Relaxed surfaces of BaPd2Al2 (P4/nmm)

Miller indices refer to the conventional cell with roughly a = 4.5 Å, c = 10.4 Å. A slab's termination, or an adsorbate's site, needn't be the most stable one. Unless it was free, the lattice is the bulk crystal's, which may come from another functional.

A (001) slab (8 Al, 4 Ba and 8 Pd atoms), relaxed in r2SCAN with the first 6 atoms held:
20
Lattice="6.353 0 0 0 6.353 0 0 0 26.4767" pbc="T T F"
Pd 4.765 0 11.928
Pd 1.588 3.177 11.928
Ba 1.588 0 13.325
Ba 4.765 3.177 13.325
Al 4.765 0 14.788
Al 1.588 3.177 14.788
Ba 4.765 0 7.951
Pd 1.588 0 9.474
Pd 4.765 3.177 9.474
Al 0.046 1.634 10.572
Al 3.13 1.634 10.572
Al 0.046 4.719 10.572
Al 3.13 4.719 10.572
Pd 3.181 1.584 15.999
Pd 6.349 1.584 15.999
Pd 3.181 4.769 15.999
Pd 6.349 4.769 15.999
Al 1.588 0 17.043
Al 4.765 3.177 17.043
Ba 1.588 3.177 18.53

A (001) slab (4 Al, 2 Ba and 4 Pd atoms), relaxed in r2SCAN with the first 4 atoms held:
10
Lattice="4.4923 0 0 0 4.4923 0 0 0 25.0133" pbc="T T F"
Al 3.369 1.123 10.612
Al 1.123 3.369 10.612
Pd 3.369 3.369 11.928
Ba 1.123 1.123 13.325
Ba 3.369 3.369 7.917
Pd 1.123 1.123 9.418
Al 3.369 3.369 14.839
Pd 3.369 1.123 16.009
Pd 1.123 3.369 16.009
Al 1.123 1.123 16.984

A (103) slab (16 Al, 8 Ba and 16 Pd atoms), relaxed in r2SCAN with the first 20 atoms held:
40
Lattice="4.4923 0 0 0 17.1935 0 0 0 25.5635" pbc="T T F"
Al 3.369 2.435 10.69
Pd 1.123 11.031 10.69
Pd 3.369 17.051 11.053
Al 1.123 8.549 11.173
Ba 3.369 5.88 11.421
Ba 1.123 14.423 11.353
Al 3.369 11.753 11.601
Pd 1.123 3.252 11.721
Al 1.123 0.674 12.084
Pd 3.369 9.271 12.084
Pd 1.123 7.51 13.479
Al 3.369 16.107 13.479
Pd 3.369 13.529 13.843
Al 1.123 5.028 13.963
Ba 1.123 10.901 14.143
Ba 3.369 2.358 14.21
Al 3.369 8.232 14.39
Pd 1.123 16.924 14.51
Pd 3.369 5.75 14.874
Al 1.123 14.346 14.874
Al 3.369 5.817 8.16
Pd 1.123 14.583 8.23
Ba 1.123 0.795 8.286
Pd 3.369 3.372 8.448
Ba 3.369 9.36 8.466
Al 1.123 12.162 8.459
Al 3.369 15.345 8.971
Pd 1.123 6.749 9.073
Al 1.123 4.185 9.225
Pd 3.369 12.798 9.279
Pd 1.123 3.983 16.284
Al 3.369 12.596 16.338
Pd 3.369 10.032 16.49
Al 1.123 1.436 16.592
Al 3.369 4.619 17.104
Ba 1.123 7.421 17.098
Pd 1.123 13.409 17.116
Pd 3.369 2.198 17.333
Ba 3.369 15.986 17.277
Al 1.123 10.964 17.403

A (112) slab (16 Al, 8 Ba and 16 Pd atoms), relaxed in r2SCAN:
40
Lattice="6.353 0 0 0 12.4238 0 0 0 25.5301" pbc="T T F"
Al 0 10.998 8.22
Ba 3.177 12.287 8.311
Ba 3.177 6.183 8.376
Pd 0 4.952 8.488
Pd 1.546 9.198 8.823
Pd 4.807 9.198 8.823
Al 1.416 2.921 8.933
Al 4.937 2.921 8.933
Pd 0 0.88 9.347
Al 0 7.368 9.435
Al 3.177 9.506 10.617
Pd 3.177 3.277 10.662
Al 1.56 1.272 11.372
Al 4.793 1.272 11.372
Pd 1.61 7.559 11.393
Pd 4.743 7.559 11.393
Ba 0 4.547 11.548
Ba 0 10.57 11.513
Al 3.177 5.747 12.102
Pd 3.177 11.828 12.068
Al 0 7.73 13.428
Pd 0 1.65 13.463
Ba 3.177 2.908 14.017
Ba 3.177 8.931 13.982
Pd 1.566 5.918 14.137
Pd 4.787 5.918 14.137
Al 1.616 12.205 14.158
Al 4.737 12.205 14.158
Al 0 3.971 14.913
Pd 0 10.2 14.868
Al 3.177 6.11 16.095
Pd 3.177 0.173 16.183
Al 1.76 10.557 16.597
Al 4.593 10.557 16.597
Pd 1.631 4.28 16.707
Pd 4.722 4.28 16.707
Pd 3.177 8.525 17.043
Ba 0 1.19 17.219
Ba 0 7.294 17.154
Al 3.177 2.479 17.31

A (104) slab (20 Al, 10 Ba and 20 Pd atoms), relaxed in r2SCAN with the first 15 atoms held:
50
Lattice="4.4923 0 0 0 20.9017 0 0 0 27.2734" pbc="T T F"
Al 3.369 7.013 12.342
Pd 3.369 4.488 12.489
Ba 1.123 9.692 12.452
Pd 3.369 12.336 12.506
Al 3.369 14.939 12.489
Pd 1.123 2.557 13.637
Al 1.123 13.008 13.637
Pd 1.123 15.611 13.62
Ba 3.369 18.255 13.674
Al 1.123 0.032 13.784
Al 3.369 3.151 14.636
Ba 1.123 5.83 14.747
Pd 3.369 0.626 14.784
Pd 3.369 8.474 14.8
Al 3.369 11.077 14.784
Pd 3.369 19.925 8.077
Al 3.369 1.441 8.251
Ba 3.369 4.993 8.916
Al 1.123 20.566 9.06
Pd 1.123 2.269 9.231
Al 1.123 7.829 9.28
Pd 1.123 10.265 9.386
Ba 1.123 13.688 9.906
Pd 3.369 8.359 10.181
Al 3.369 10.934 10.214
Al 3.369 18.762 10.224
Pd 3.369 16.256 10.424
Pd 1.123 6.384 11.303
Al 1.123 16.942 11.263
Al 1.123 3.883 11.44
Pd 1.123 19.493 11.403
Ba 3.369 1.191 11.489
Al 1.123 9.251 15.882
Pd 1.123 11.739 15.924
Ba 3.369 14.395 15.919
Pd 1.123 19.591 15.954
Al 1.123 17.047 16.094
Al 3.369 20.115 16.888
Pd 3.369 4.665 16.958
Al 3.369 7.212 17.149
Ba 1.123 2.026 17.17
Pd 3.369 17.599 17.157
Al 1.123 5.497 17.993
Pd 1.123 7.962 17.953
Al 1.123 13.104 18.177
Pd 1.123 15.666 18.256
Ba 3.369 10.408 18.581
Pd 3.369 13.728 19.021
Al 3.369 16.145 19.203
Ba 1.123 18.837 19.316
